Relaxed point defects in SrNb2Se4 (Pbcm)

Each is one defect in a periodic cell, named by the atoms that it adds and removes. Nearby atoms may have rearranged, and its site needn't be the most stable one. Unless it was free, the lattice is the bulk crystal's, which may come from another functional.

One interstitial Se atom (Nb32Se65Sr16, charge -2), relaxed in r2SCAN+rVV10:
113
Lattice="0 0 -14.0731 12.2124 0 -7.0366 0 -15.4817 0" pbc="T T T"
Se 12.164 -13.269 -21.053
Se 12.197 -2.195 -21.023
Se 9.211 -5.596 -19.372
Se 9.092 -13.199 -19.298
Nb 11.172 -11.562 -19.337
Se 9.137 -2.273 -19.281
Sr 11.004 -15.463 -18.943
Nb 8.11 -11.445 -17.61
Nb 10.172 -4.007 -17.568
Se 6.131 -13.22 -17.546
Se 6.147 -2.245 -17.537
Sr 7.587 -15.467 -15.804
Se 3.074 -13.272 -15.827
Se 9.125 -12.944 -15.83
Nb 5.031 -11.567 -15.826
Nb 11.159 -11.415 -15.825
Se 9.05 -9.753 -15.824
Sr 4.903 -7.687 -15.815
Sr 11.146 -7.682 -15.816
Se 9.061 -5.683 -15.81
Nb 7.078 -4.009 -15.807
Se 9.126 -2.504 -15.81
Se 3.089 -2.167 -15.808
Se 10.558 -0.027 -15.805
Se 6.123 -13.224 -14.1
Nb 2.022 -11.613 -14.066
Se 6.019 -9.9 -14.06
Se 6.146 -2.246 -14.08
Nb 8.11 -11.453 -14.047
Se 6.052 -5.574 -14.016
Nb 10.172 -4.006 -14.047
Nb 4.05 -3.86 -14.048
Sr 11.016 -15.463 -12.659
Se 9.09 -13.205 -12.353
Sr 1.154 -7.758 -12.38
Sr 4.975 -0.015 -12.388
Se 2.984 -13.259 -12.283
Nb 5.055 -11.612 -12.317
Nb 11.171 -11.566 -12.314
Se 3.113 -9.927 -12.348
Se 9.218 -9.886 -12.253
Sr 7.216 -7.774 -12.319
Se 3.136 -5.56 -12.303
Nb 1.065 -3.934 -12.308
Nb 7.153 -3.917 -12.302
Se 9.137 -2.272 -12.341
Se 3.003 -2.223 -12.273
Se 9.21 -5.596 -12.245
Se 12.166 -13.273 -10.59
Nb 8.138 -11.59 -10.55
Nb 2.064 -11.514 -10.561
Se 0.01 -9.851 -10.584
Se 6.089 -9.946 -10.557
Se 0.06 -5.597 -10.559
Se 6.12 -2.215 -10.568
Se 12.195 -2.191 -10.595
Se 6.083 -13.258 -10.55
Se 0.02 -13.101 -10.486
Se 12.192 -9.954 -10.522
Se 6.137 -5.524 -10.523
Nb 4.078 -3.893 -10.536
Nb 10.165 -3.875 -10.53
Se 0.03 -2.35 -10.537
Sr 7.216 -15.459 -8.781
Se 9.179 -13.261 -8.789
Se 3.074 -13.183 -8.791
Nb 5.065 -11.567 -8.789
Nb 11.155 -11.609 -8.789
Se 3.027 -9.868 -8.789
Se 9.094 -9.941 -8.79
Sr 5.035 -7.707 -8.78
Sr 11.035 -7.71 -8.78
Se 3.05 -5.565 -8.772
Se 9.1 -5.511 -8.773
Nb 1.068 -3.936 -8.772
Nb 7.149 -3.838 -8.771
Se 3.118 -2.253 -8.772
Se 9.217 -2.191 -8.771
Sr 1.191 -0.005 -8.778
Se 0.016 -13.103 -7.088
Se 12.195 -9.952 -7.052
Se 6.084 -13.257 -7.022
Nb 8.14 -11.59 -7.031
Nb 2.062 -11.516 -7.024
Se 0.01 -9.852 -6.985
Se 6.091 -9.946 -7.015
Se 0.058 -5.598 -6.991
Se 6.135 -5.523 -7.025
Nb 4.077 -3.891 -7.005
Nb 10.165 -3.876 -7.012
Se 0.025 -2.348 -7.015
Se 6.121 -2.215 -6.979
Se 2.985 -13.258 -5.3
Nb 5.057 -11.612 -5.26
Se 9.22 -9.881 -5.326
Se 3.002 -2.224 -5.27
Se 3.112 -9.929 -5.234
Sr 1.154 -7.758 -5.182
Sr 7.215 -7.773 -5.244
Se 3.132 -5.555 -5.24
Nb 1.059 -3.931 -5.238
Nb 7.153 -3.916 -5.24
Sr 4.977 -0.016 -5.161
Nb 2.022 -11.613 -3.518
Se 6.016 -9.897 -3.512
Se 6.054 -5.574 -3.533
Se 0.004 -5.517 -3.461
Nb 4.052 -3.86 -3.491
Se 2.954 -9.941 -1.754
Sr 1.022 -15.448 -1.736
Se 2.965 -5.486 -1.736
Nb 1.012 -3.81 -1.735
Se 0.003 -5.52 -0.016

One interstitial Se atom (Nb32Se65Sr16, charge -4), loosely relaxed in r2SCAN+rVV10:
113
Lattice="0 0 -14.0731 12.2124 0 -7.0366 0 -15.4817 0" pbc="T T T"
Se 12.186 -9.979 -21.066
Nb 11.177 -11.662 -19.283
Se 9.198 -10.012 -19.316
Se 9.235 -5.539 -19.336
Sr 11.069 -0.033 -19.314
Se 9.083 -13.287 -19.167
Se 12.192 -13.354 -17.559
Se 6.106 -13.312 -17.576
Se 6.127 -5.475 -17.567
Nb 10.206 -3.854 -17.583
Se 6.154 -2.199 -17.588
Nb 8.067 -11.498 -17.504
Se 8.113 -8.466 -16.442
Sr 10.944 -7.868 -15.885
Sr 5.06 -7.802 -15.895
Sr 7.325 -15.403 -15.826
Se 3.046 -13.356 -15.808
Nb 4.985 -11.681 -15.816
Nb 11.344 -11.609 -15.822
Se 9.186 -5.419 -15.771
Nb 7.182 -3.813 -15.812
Se 3.109 -2.174 -15.827
Se 9.269 -2.15 -15.829
Se 9.182 -13.134 -15.733
Se 9.581 -10.235 -14.439
Se 5.839 -13.532 -14.112
Nb 2.001 -11.674 -14.056
Se 6.125 -5.498 -14.096
Nb 4.079 -3.859 -14.08
Se 0.03 -2.23 -14.054
Se 6.126 -2.183 -14.058
Se 5.909 -10.036 -14.026
Nb 10.213 -3.8 -14.034
Nb 7.755 -11.824 -13.915
Sr 7.845 -7.949 -13.35
Nb 5.004 -11.75 -12.361
Nb 11.169 -11.429 -12.385
Sr 11.072 -15.466 -12.335
Se 2.914 -13.365 -12.291
Se 3.069 -10.04 -12.285
Sr 1.151 -7.788 -12.34
Se 3.135 -5.564 -12.332
Se 9.23 -5.484 -12.303
Nb 1.048 -3.93 -12.316
Nb 7.163 -3.869 -12.324
Se 3 -2.263 -12.3
Se 9.113 -2.171 -12.282
Se 9.159 -13.187 -12.246
Sr 4.908 -0.067 -12.215
Se 9.58 -9.244 -11.476
Se 6.117 -9.991 -10.655
Se 6.202 -13.303 -10.589
Se 12.136 -13.22 -10.591
Se 0.022 -9.953 -10.557
Se 6.175 -5.546 -10.6
Nb 4.095 -3.912 -10.552
Se 0.06 -2.235 -10.559
Nb 2.018 -11.676 -10.53
Nb 8.238 -11.51 -10.506
Se 0.019 -5.555 -10.531
Nb 10.186 -3.851 -10.543
Se 6.13 -2.242 -10.547
Sr 5.115 -7.789 -8.911
Sr 10.974 -7.824 -8.943
Sr 7.257 -15.47 -8.825
Sr 1.163 -15.441 -8.768
Se 3.178 -13.343 -8.832
Se 9.203 -13.284 -8.764
Nb 5.132 -11.655 -8.836
Se 3.093 -10.016 -8.817
Se 3.053 -5.575 -8.792
Se 9.14 -5.516 -8.79
Nb 1.076 -3.883 -8.787
Nb 7.163 -3.878 -8.799
Se 3.136 -2.232 -8.8
Se 9.229 -2.205 -8.775
Nb 11.155 -11.613 -8.735
Se 9.066 -10.01 -8.574
Se 6.104 -13.374 -7.057
Nb 2.144 -11.698 -7.053
Se 0.293 -9.91 -7.08
Se 0.027 -13.269 -6.979
Se 12.152 -13.304 -7.008
Se 6.086 -10.037 -7.007
Se 6.142 -5.562 -7.04
Se 0.001 -5.54 -7.046
Nb 4.087 -3.9 -7.034
Nb 10.191 -3.877 -7.027
Se 0.073 -2.207 -7.024
Se 6.133 -2.239 -7.04
Nb 8.135 -11.71 -6.933
Se 2.961 -13.428 -5.275
Nb 5.001 -11.77 -5.321
Se 3.101 -10.048 -5.269
Se 3.133 -5.553 -5.255
Nb 1.066 -3.902 -5.28
Nb 7.168 -3.892 -5.276
Se 3.027 -2.229 -5.294
Se 9.126 -2.223 -5.278
Sr 5.015 -0.061 -5.257
Sr 1.125 -7.776 -5.231
Sr 7.268 -7.809 -5.167
Se 5.889 -10.099 -3.622
Nb 2.081 -11.715 -3.501
Se 0.14 -10.038 -3.459
Se 0.022 -5.516 -3.503
Nb 4.077 -3.845 -3.51
Se 0.035 -2.214 -3.538
Sr 1.052 -15.445 -1.78
Se 3.05 -5.524 -1.765
Nb 1.069 -3.856 -1.756
Se 2.97 -9.997 -1.742
Se 0.014 -5.559 -0.04

One interstitial Se atom (Nb32Se65Sr16, charge +1, atomic moments summing to 0.7 μB), relaxed in r2SCAN+rVV10:
113
Lattice="0 0 -14.0731 12.2124 0 -7.0366 0 -15.4817 0" pbc="T T T"
Se 12.196 -9.954 -21.096
Nb 11.167 -11.631 -19.352
Se 9.239 -5.535 -19.352
Se 9.205 -9.974 -19.349
Sr 11.084 -0.037 -19.349
Se 12.199 -13.259 -17.586
Nb 8.169 -11.626 -17.602
Se 12.196 -9.954 -17.605
Se 6.134 -5.52 -17.596
Nb 10.173 -3.863 -17.59
Se 9.289 -13.387 -15.969
Se 9.14 -9.848 -15.964
Nb 5.001 -11.593 -15.92
Nb 11.149 -11.591 -15.865
Sr 4.936 -7.681 -15.902
Sr 7.238 -0.029 -15.856
Sr 11.128 -7.668 -15.819
Se 9.122 -5.527 -15.839
Nb 7.161 -3.863 -15.828
Se 3.132 -2.202 -15.831
Se 9.229 -2.211 -15.821
Nb 8.322 -11.637 -14.398
Se 5.956 -13.337 -14.23
Se 6.008 -9.932 -14.194
Se 12.211 -13.263 -14.098
Nb 2.019 -11.614 -14.059
Se 6.124 -5.545 -14.086
Nb 4.074 -3.88 -14.07
Nb 10.176 -3.884 -14.068
Se 0.018 -2.215 -14.066
Se 6.134 -2.238 -14.06
Se 2.836 -13.402 -12.315
Se 9.281 -13.308 -12.31
Nb 4.706 -11.659 -12.315
Se 7.123 -11.666 -12.317
Nb 11.258 -11.621 -12.314
Se 2.977 -9.875 -12.315
Se 9.348 -9.907 -12.307
Sr 7.224 -7.804 -12.317
Sr 1.047 -7.697 -12.315
Se 9.225 -5.567 -12.316
Se 3.112 -5.549 -12.316
Nb 1.056 -3.882 -12.313
Nb 7.163 -3.914 -12.313
Se 3.022 -2.227 -12.317
Se 9.12 -2.232 -12.316
Sr 11.153 -0.088 -12.314
Sr 4.979 -0.045 -12.312
Nb 2.023 -11.612 -10.576
Nb 4.075 -3.88 -10.558
Nb 10.177 -3.885 -10.56
Se 0.019 -2.215 -10.564
Se 6.135 -2.238 -10.57
Se 0.014 -5.498 -10.547
Se 6.123 -5.544 -10.546
Se 5.959 -13.336 -10.399
Se 6.015 -9.931 -10.432
Nb 8.321 -11.636 -10.235
Se 3.058 -13.255 -8.777
Nb 11.16 -11.594 -8.767
Se 2.962 -9.936 -8.786
Sr 11.127 -7.67 -8.81
Se 3.001 -5.514 -8.802
Se 9.122 -5.527 -8.795
Nb 7.161 -3.863 -8.798
Nb 1.056 -3.845 -8.797
Se 3.132 -2.202 -8.8
Se 9.229 -2.212 -8.81
Sr 1.137 -0.005 -8.81
Sr 7.241 -0.027 -8.776
Se 9.289 -13.378 -8.654
Nb 5.001 -11.591 -8.712
Se 9.146 -9.858 -8.659
Sr 4.937 -7.682 -8.726
Se 0 -9.956 -7.052
Se 6.088 -13.275 -7.02
Se 12.199 -13.262 -7.041
Nb 2.031 -11.608 -7.037
Nb 8.165 -11.627 -7.024
Se 6.094 -9.963 -6.999
Se 0.032 -5.516 -7.039
Se 6.134 -5.52 -7.036
Nb 4.07 -3.877 -7.036
Nb 10.174 -3.864 -7.038
Se 0.023 -2.232 -7.038
Se 6.124 -2.232 -7.029
Se 2.985 -13.284 -5.278
Se 9.106 -13.293 -5.277
Nb 5.058 -11.636 -5.279
Se 3.096 -9.959 -5.275
Sr 1.129 -7.759 -5.28
Sr 7.275 -7.744 -5.279
Se 3.123 -5.551 -5.279
Nb 1.06 -3.892 -5.277
Nb 7.167 -3.891 -5.277
Se 3.014 -2.228 -5.28
Se 9.116 -2.213 -5.28
Sr 4.96 -0.046 -5.276
Se 6.096 -9.964 -3.554
Se 0 -13.267 -3.496
Se 6.09 -13.275 -3.535
Nb 2.03 -11.609 -3.52
Se 0.003 -9.955 -3.503
Se 0.031 -5.516 -3.519
Nb 4.07 -3.877 -3.519
Se 0.024 -2.231 -3.519
Se 6.125 -2.232 -3.528
Se 3.059 -13.258 -1.778
Se 2.963 -9.936 -1.77
Se 3 -5.514 -1.759
Nb 1.056 -3.845 -1.757
Sr 1.137 -0.005 -1.749
Se 0.015 -5.499 -0.011

One interstitial Se atom (Nb32Se65Sr16, charge -1, atomic moments summing to 0.8 μB), relaxed in r2SCAN+rVV10:
113
Lattice="0 0 -14.0731 12.2124 0 -7.0366 0 -15.4817 0" pbc="T T T"
Se 12.17 -13.269 -21.061
Se 12.201 -2.196 -21.038
Se 9.21 -5.592 -19.377
Se 9.092 -13.209 -19.301
Nb 11.17 -11.572 -19.336
Se 9.138 -2.269 -19.289
Sr 11.019 -15.467 -19.047
Se 6.124 -13.224 -17.551
Nb 8.117 -11.465 -17.61
Nb 10.183 -4.002 -17.581
Se 6.145 -2.237 -17.552
Sr 7.484 -15.463 -15.814
Se 3.08 -13.271 -15.821
Se 9.133 -12.957 -15.822
Nb 5.037 -11.572 -15.823
Nb 11.165 -11.431 -15.822
Se 9.057 -9.772 -15.82
Sr 4.912 -7.691 -15.815
Sr 11.142 -7.685 -15.816
Se 9.069 -5.662 -15.812
Nb 7.096 -3.968 -15.81
Se 9.184 -2.485 -15.814
Se 3.095 -2.167 -15.812
Se 10.421 -0.024 -15.807
Se 6.12 -13.225 -14.088
Nb 2.026 -11.615 -14.061
Se 6.024 -9.909 -14.055
Nb 4.055 -3.856 -14.053
Se 6.144 -2.238 -14.073
Nb 8.116 -11.468 -14.036
Se 6.067 -5.557 -14.03
Nb 10.184 -4.001 -14.039
Sr 11.021 -15.466 -12.586
Sr 1.158 -7.759 -12.373
Sr 4.974 -0.012 -12.365
Se 2.984 -13.264 -12.281
Se 9.091 -13.21 -12.34
Nb 5.054 -11.616 -12.311
Nb 11.169 -11.573 -12.309
Se 3.109 -9.937 -12.334
Se 9.218 -9.891 -12.251
Sr 7.214 -7.773 -12.316
Se 3.135 -5.549 -12.305
Nb 1.065 -3.92 -12.309
Nb 7.157 -3.911 -12.301
Se 9.139 -2.269 -12.337
Se 3.005 -2.218 -12.282
Se 9.21 -5.593 -12.247
Se 12.169 -13.27 -10.58
Nb 2.057 -11.535 -10.554
Se 6.088 -9.95 -10.551
Se 0.008 -9.866 -10.581
Se 0.067 -5.589 -10.558
Se 6.123 -2.214 -10.565
Se 12.2 -2.195 -10.589
Se 6.085 -13.257 -10.543
Se 0.007 -13.127 -10.49
Nb 8.141 -11.592 -10.544
Se 12.196 -9.956 -10.522
Se 6.131 -5.519 -10.526
Nb 4.075 -3.881 -10.537
Nb 10.165 -3.875 -10.532
Se 0.019 -2.332 -10.54
Sr 1.153 -15.48 -8.785
Sr 7.222 -15.457 -8.781
Se 9.184 -13.258 -8.783
Se 3.073 -13.201 -8.785
Nb 5.06 -11.573 -8.786
Nb 11.158 -11.606 -8.786
Se 3.019 -9.884 -8.786
Se 9.096 -9.941 -8.785
Sr 5.023 -7.71 -8.779
Sr 11.043 -7.712 -8.778
Se 3.049 -5.549 -8.775
Se 9.101 -5.513 -8.776
Nb 1.067 -3.921 -8.774
Nb 7.151 -3.839 -8.774
Se 3.113 -2.233 -8.775
Se 9.219 -2.193 -8.775
Se 0.009 -13.126 -7.077
Se 6.085 -13.256 -7.022
Nb 8.142 -11.592 -7.028
Nb 2.058 -11.534 -7.021
Se 12.197 -9.955 -7.045
Se 0.009 -9.865 -6.984
Se 6.089 -9.95 -7.015
Se 0.066 -5.591 -6.996
Se 6.13 -5.519 -7.028
Nb 4.076 -3.88 -7.01
Nb 10.165 -3.875 -7.016
Se 0.021 -2.332 -7.014
Se 6.124 -2.213 -6.987
Se 2.986 -13.262 -5.289
Nb 5.056 -11.615 -5.259
Se 9.219 -9.889 -5.318
Se 3.005 -2.22 -5.269
Se 3.109 -9.937 -5.235
Sr 1.158 -7.759 -5.188
Sr 7.213 -7.773 -5.246
Se 3.135 -5.548 -5.245
Nb 1.062 -3.921 -5.241
Nb 7.157 -3.91 -5.248
Sr 4.974 -0.012 -5.191
Nb 2.026 -11.615 -3.512
Se 6.024 -9.908 -3.51
Se 6.069 -5.557 -3.523
Se 0.01 -5.515 -3.466
Nb 4.056 -3.857 -3.493
Sr 1.041 -15.446 -1.745
Se 2.961 -9.944 -1.748
Se 2.975 -5.487 -1.739
Nb 1.021 -3.812 -1.738
Se 0.009 -5.515 -0.014

One interstitial Se atom (Nb32Se65Sr16, charge -3, atomic moments summing to 0.8 μB), loosely relaxed in r2SCAN+rVV10:
113
Lattice="0 0 -14.0731 12.2124 0 -7.0366 0 -15.4817 0" pbc="T T T"
Se 12.164 -13.303 -21.078
Se 12.191 -9.977 -21.07
Nb 11.175 -11.658 -19.293
Se 9.196 -10.01 -19.333
Se 9.234 -5.536 -19.33
Sr 11.073 -0.038 -19.311
Se 9.087 -13.289 -19.185
Se 6.109 -13.314 -17.58
Se 12.203 -13.335 -17.563
Se 6.125 -5.475 -17.566
Nb 10.202 -3.851 -17.578
Se 6.151 -2.2 -17.585
Nb 8.068 -11.503 -17.526
Se 8.125 -8.458 -16.464
Sr 5.061 -7.797 -15.9
Sr 10.967 -7.84 -15.905
Sr 7.307 -15.414 -15.811
Se 3.049 -13.354 -15.808
Se 9.196 -13.158 -15.787
Nb 4.998 -11.686 -15.827
Nb 11.336 -11.608 -15.809
Se 9.183 -5.419 -15.763
Nb 7.178 -3.815 -15.811
Se 3.106 -2.176 -15.825
Se 9.264 -2.15 -15.822
Se 9.575 -10.189 -14.487
Se 5.851 -13.505 -14.087
Nb 2.012 -11.669 -14.055
Se 6.113 -5.495 -14.093
Nb 4.071 -3.858 -14.075
Se 0.029 -2.23 -14.054
Se 6.122 -2.187 -14.055
Nb 7.814 -11.832 -13.988
Se 5.937 -10.053 -14.028
Nb 10.211 -3.799 -14.028
Sr 7.871 -7.899 -13.388
Nb 11.16 -11.439 -12.377
Sr 11.069 -15.479 -12.328
Se 2.929 -13.358 -12.29
Se 9.143 -13.191 -12.257
Nb 5.013 -11.737 -12.319
Se 3.078 -10.027 -12.288
Sr 1.147 -7.783 -12.339
Se 3.131 -5.561 -12.328
Se 9.235 -5.481 -12.294
Nb 1.046 -3.927 -12.316
Nb 7.162 -3.871 -12.319
Se 2.998 -2.261 -12.295
Se 9.11 -2.173 -12.277
Sr 4.913 -0.079 -12.208
Se 9.531 -9.306 -11.502
Se 6.191 -13.302 -10.571
Se 12.131 -13.22 -10.59
Se 0.024 -9.965 -10.554
Se 6.126 -10.004 -10.625
Se 6.174 -5.547 -10.598
Se 0.058 -2.235 -10.557
Nb 2.036 -11.67 -10.535
Nb 8.228 -11.539 -10.479
Se 0.018 -5.548 -10.533
Nb 4.094 -3.912 -10.548
Nb 10.187 -3.85 -10.536
Se 6.13 -2.244 -10.544
Sr 5.108 -7.775 -8.902
Sr 10.967 -7.816 -8.95
Sr 1.159 -15.454 -8.768
Se 3.165 -13.342 -8.829
Se 9.213 -13.3 -8.754
Nb 5.12 -11.659 -8.825
Se 3.086 -10.011 -8.81
Se 3.047 -5.574 -8.788
Se 9.137 -5.515 -8.785
Nb 1.074 -3.881 -8.784
Nb 7.162 -3.878 -8.796
Se 3.136 -2.233 -8.798
Se 9.229 -2.206 -8.77
Sr 7.259 -0.001 -8.813
Nb 11.157 -11.617 -8.732
Se 9.071 -10.014 -8.578
Se 6.098 -13.375 -7.056
Se 0.283 -9.915 -7.068
Se 0.023 -13.275 -6.98
Nb 2.137 -11.698 -7.049
Se 6.083 -10.04 -7.005
Se 6.14 -5.558 -7.037
Se 0 -5.54 -7.043
Nb 4.085 -3.899 -7.032
Nb 10.19 -3.877 -7.022
Se 0.071 -2.207 -7.02
Se 6.131 -2.24 -7.037
Nb 8.134 -11.713 -6.944
Se 2.958 -13.424 -5.271
Nb 5.002 -11.771 -5.317
Se 3.1 -10.052 -5.266
Se 3.135 -5.551 -5.253
Nb 1.064 -3.902 -5.278
Nb 7.166 -3.89 -5.273
Se 3.024 -2.231 -5.292
Se 9.125 -2.221 -5.275
Sr 5.008 -0.07 -5.259
Sr 1.14 -7.768 -5.234
Sr 7.265 -7.798 -5.183
Se 5.892 -10.097 -3.625
Nb 2.074 -11.713 -3.501
Se 0.127 -10.032 -3.46
Se 0.021 -5.518 -3.502
Nb 4.076 -3.845 -3.509
Se 0.036 -2.216 -3.534
Sr 1.052 -15.449 -1.782
Se 3.047 -5.525 -1.763
Nb 1.065 -3.857 -1.753
Se 2.98 -10 -1.746
Se 0.011 -5.56 -0.037

Sr in place of one Nb atom (Nb31Se64Sr17, charge +1), relaxed in r2SCAN+rVV10:
112
Lattice="0 0 -14.0731 12.2124 0 -7.0366 0 -15.4817 0" pbc="T T T"
Nb 11.149 -11.644 -19.357
Se 9.254 -5.527 -19.352
Se 9.202 -9.974 -19.347
Sr 11.1 -0.052 -19.345
Se 12.132 -13.282 -17.559
Nb 8.148 -11.625 -17.601
Se 12.146 -9.961 -17.59
Se 6.135 -5.521 -17.591
Nb 10.182 -3.86 -17.586
Nb 5.114 -11.595 -15.974
Se 9.252 -13.307 -15.892
Se 9.156 -9.918 -15.913
Sr 4.953 -7.694 -15.882
Sr 7.289 -0.037 -15.934
Se 3.123 -13.24 -15.797
Nb 11.156 -11.599 -15.829
Se 3.012 -9.982 -15.793
Sr 11.107 -7.679 -15.81
Se 9.122 -5.521 -15.836
Nb 7.161 -3.853 -15.829
Se 3.132 -2.198 -15.84
Se 9.242 -2.216 -15.816
Se 6.221 -13.335 -14.261
Se 6.265 -9.854 -14.3
Nb 8.269 -11.612 -14.222
Se 12.202 -13.264 -14.069
Nb 1.897 -11.638 -14.065
Se 12.202 -9.965 -14.06
Se 6.115 -5.518 -14.087
Nb 4.072 -3.861 -14.068
Nb 10.182 -3.883 -14.063
Se 0.028 -2.207 -14.074
Se 6.132 -2.213 -14.068
Sr 4.996 -15.454 -12.317
Se 2.776 -13.384 -12.314
Se 9.069 -13.24 -12.311
Sr 5.093 -11.578 -12.336
Nb 11.157 -11.63 -12.308
Se 9.172 -9.992 -12.311
Se 2.852 -9.942 -12.312
Sr 7.189 -7.769 -12.316
Sr 1.026 -7.701 -12.313
Se 9.217 -5.557 -12.313
Se 3.112 -5.536 -12.313
Nb 1.063 -3.87 -12.312
Nb 7.152 -3.894 -12.313
Se 3.03 -2.204 -12.315
Se 9.116 -2.237 -12.316
Sr 11.047 -0.029 -12.312
Se 12.2 -13.27 -10.552
Se 12.205 -9.957 -10.562
Nb 4.072 -3.861 -10.556
Nb 10.182 -3.88 -10.56
Se 0.027 -2.21 -10.553
Se 6.131 -2.209 -10.564
Nb 1.933 -11.636 -10.53
Se 0.024 -5.49 -10.537
Se 6.116 -5.517 -10.542
Se 6.208 -13.315 -10.383
Nb 8.241 -11.611 -10.409
Se 6.251 -9.87 -10.349
Sr 1.155 -15.461 -8.801
Se 3.113 -13.255 -8.803
Nb 11.163 -11.595 -8.798
Se 2.998 -9.961 -8.809
Sr 11.099 -7.675 -8.821
Se 3.01 -5.508 -8.803
Se 9.12 -5.515 -8.793
Nb 1.058 -3.836 -8.784
Nb 7.16 -3.849 -8.798
Se 3.13 -2.195 -8.79
Se 9.239 -2.21 -8.812
Se 9.249 -13.299 -8.734
Nb 5.085 -11.588 -8.692
Se 9.154 -9.918 -8.715
Sr 4.958 -7.698 -8.748
Sr 7.282 -0.022 -8.705
Se 12.116 -13.295 -7.071
Nb 2.049 -11.616 -7.051
Se 6.103 -13.278 -6.994
Nb 8.152 -11.622 -7.023
Se 6.103 -9.952 -6.966
Se 12.133 -9.944 -7.034
Se 0.033 -5.516 -7.039
Se 6.135 -5.518 -7.043
Nb 4.071 -3.876 -7.035
Nb 10.182 -3.856 -7.038
Se 0.017 -2.213 -7.021
Se 6.122 -2.235 -7.021
Se 2.985 -13.278 -5.268
Se 9.098 -13.305 -5.279
Nb 5.068 -11.637 -5.267
Se 3.089 -9.976 -5.265
Sr 1.145 -7.757 -5.282
Sr 7.295 -7.722 -5.289
Se 3.124 -5.548 -5.279
Nb 1.054 -3.889 -5.276
Nb 7.171 -3.895 -5.277
Se 3.009 -2.234 -5.279
Se 9.118 -2.211 -5.277
Sr 4.938 -0.055 -5.285
Se 6.113 -13.298 -3.569
Se 6.115 -9.937 -3.593
Nb 2.04 -11.618 -3.494
Se 0.032 -5.516 -3.517
Nb 4.07 -3.879 -3.519
Se 0.018 -2.211 -3.534
Se 6.12 -2.239 -3.539
Sr 1.165 -15.46 -1.757
Se 3.006 -5.508 -1.753
Nb 1.056 -3.835 -1.767
Se 0.022 -5.49 -0.018

Sr in place of one Nb atom (Nb31Se64Sr17, charge -1, atomic moments summing to 1.5 μB), loosely relaxed in r2SCAN+rVV10:
112
Lattice="0 0 -14.0731 12.2124 0 -7.0366 0 -15.4817 0" pbc="T T T"
Se 9.227 -5.545 -19.355
Nb 11.063 -11.643 -19.322
Se 9.158 -9.952 -19.334
Sr 11.046 -0.025 -19.314
Se 12.195 -13.25 -17.583
Nb 8.146 -11.606 -17.599
Se 12.19 -9.972 -17.599
Se 6.126 -5.522 -17.589
Nb 10.179 -3.877 -17.591
Se 6.131 -2.224 -17.594
Nb 5.132 -11.598 -15.933
Sr 7.228 -15.44 -15.817
Se 9.199 -13.259 -15.823
Nb 11.162 -11.591 -15.83
Se 9.094 -9.938 -15.82
Sr 5.013 -7.718 -15.84
Sr 11.087 -7.729 -15.842
Se 9.123 -5.526 -15.833
Nb 7.162 -3.856 -15.831
Se 3.117 -2.201 -15.83
Se 9.224 -2.199 -15.836
Se 12.186 -13.273 -14.082
Se 6.064 -13.242 -14.079
Sr 2.051 -11.618 -14.101
Nb 8.133 -11.611 -14.069
Se 6.063 -9.982 -14.067
Se 12.186 -9.951 -14.059
Se 6.128 -5.519 -14.077
Nb 4.07 -3.873 -14.073
Nb 10.177 -3.872 -14.073
Se 0.019 -2.219 -14.058
Se 6.128 -2.223 -14.071
Sr 1.152 -7.818 -12.359
Se 9.096 -13.29 -12.324
Nb 11.159 -11.634 -12.319
Se 9.206 -9.958 -12.317
Sr 7.226 -7.786 -12.334
Se 3.116 -5.546 -12.32
Se 9.223 -5.545 -12.313
Nb 1.054 -3.896 -12.318
Nb 7.162 -3.887 -12.313
Se 3.018 -2.222 -12.319
Se 9.125 -2.217 -12.319
Sr 5.007 -0.021 -12.306
Sr 11.094 -0.014 -12.295
Nb 5.114 -11.629 -12.221
Se 3.08 -13.349 -12.09
Se 3.217 -9.858 -12.087
Nb 8.149 -11.615 -10.554
Se 0.023 -5.534 -10.559
Se 6.128 -5.522 -10.555
Nb 4.068 -3.876 -10.558
Nb 10.178 -3.867 -10.556
Se 0.023 -2.229 -10.564
Se 6.124 -2.223 -10.561
Se 6.132 -13.284 -10.51
Se 12.2 -13.236 -10.533
Se 6.148 -9.954 -10.518
Se 12.209 -9.997 -10.548
Nb 2.065 -11.604 -10.445
Sr 1.146 -15.443 -8.824
Se 9.143 -13.28 -8.813
Nb 5.07 -11.595 -8.782
Nb 11.028 -11.582 -8.797
Se 9.029 -9.91 -8.807
Sr 4.96 -7.722 -8.833
Sr 11.048 -7.716 -8.828
Se 3.008 -5.523 -8.8
Se 9.113 -5.512 -8.799
Nb 1.047 -3.858 -8.795
Nb 7.153 -3.849 -8.793
Se 3.113 -2.205 -8.801
Se 9.225 -2.199 -8.796
Sr 7.22 -0.002 -8.766
Se 3.113 -13.27 -8.732
Se 3 -9.928 -8.73
Se 11.971 -13.364 -7.062
Se 6.113 -5.524 -7.056
Se 6.093 -13.274 -7.042
Nb 2.035 -11.612 -7.042
Nb 8.133 -11.613 -7.04
Se 6.093 -9.952 -7.035
Se 11.973 -9.864 -7.017
Se 0.018 -5.53 -7.04
Nb 4.061 -3.873 -7.037
Nb 10.179 -3.872 -7.037
Se 0.018 -2.215 -7.034
Se 6.112 -2.224 -7.02
Se 3.006 -13.309 -5.37
Se 3.124 -9.942 -5.363
Se 9.043 -13.304 -5.265
Nb 5.068 -11.632 -5.3
Sr 7.233 -7.747 -5.314
Se 3.113 -5.542 -5.276
Nb 1.048 -3.887 -5.276
Nb 7.154 -3.897 -5.279
Se 3.01 -2.223 -5.279
Se 9.114 -2.233 -5.28
Sr 1.143 -7.781 -5.248
Sr 4.968 -0.027 -5.236
Nb 2.109 -11.623 -3.667
Se 6.152 -13.273 -3.56
Se 6.131 -9.938 -3.569
Se 0.021 -5.516 -3.512
Nb 4.069 -3.871 -3.515
Se 0.026 -2.212 -3.516
Se 3.229 -13.397 -2.017
Se 3.084 -9.857 -2.01
Se 3.018 -5.525 -1.759
Nb 1.055 -3.851 -1.753
Sr 1.152 -15.416 -1.715
Se 0.019 -5.528 -0.016
